Relaxed surfaces of HfS (P-6m2)

Miller indices refer to the conventional cell with roughly a = 3.4 Å, c = 3.4 Å. A slab's termination, or an adsorbate's site, needn't be the most stable one. Unless it was free, the lattice is the bulk crystal's, which may come from another functional.

A (0001) slab with S beyond the crystal's formula (4 Hf and 5 S atoms), relaxed in r2SCAN:
9
Lattice="3.3928 0 0 -1.6964 2.9383 0 0 0 28.7406" pbc="T T F"
S 0 1.959 7.609
Hf 0 0 9.12
S 0 1.959 10.947
Hf 0 0 12.65
S 0 1.959 14.37
Hf 0 0 16.09
S 0 1.959 17.794
Hf 0 0 19.62
S 0 1.959 21.131

A (0001) slab (8 Hf and 8 S atoms), relaxed in r2SCAN:
16
Lattice="3.3928 0 0 0 5.8765 0 0 0 28.7406" pbc="T T F"
S 1.696 4.77 7.562
Hf 0 0.021 9.104
Hf 1.696 2.964 9.223
S 0 1.967 10.939
S 1.696 4.925 10.933
Hf 1.696 2.946 12.639
Hf 0 0.022 12.653
S 0 1.976 14.37
S 1.696 4.91 14.37
Hf 0 0.022 16.087
Hf 1.696 2.946 16.102
S 0 1.967 17.801
S 1.696 4.925 17.808
Hf 1.696 2.964 19.518
Hf 0 0.021 19.637
S 1.696 4.77 21.179

A (0001) slab with Hf3 beyond the crystal's formula (6 Hf and 3 S atoms), relaxed in r2SCAN:
9
Lattice="3.3928 0 0 -1.6964 2.9383 0 0 0 32.1757" pbc="T T F"
Hf 1.696 0.979 8.54
Hf 0 0 10.846
S 0 1.959 12.64
Hf 0 0 14.362
S 0 1.959 16.075
Hf 0 0 17.79
S 0 1.959 19.512
Hf 0 0 21.344
Hf 0 1.959 23.682
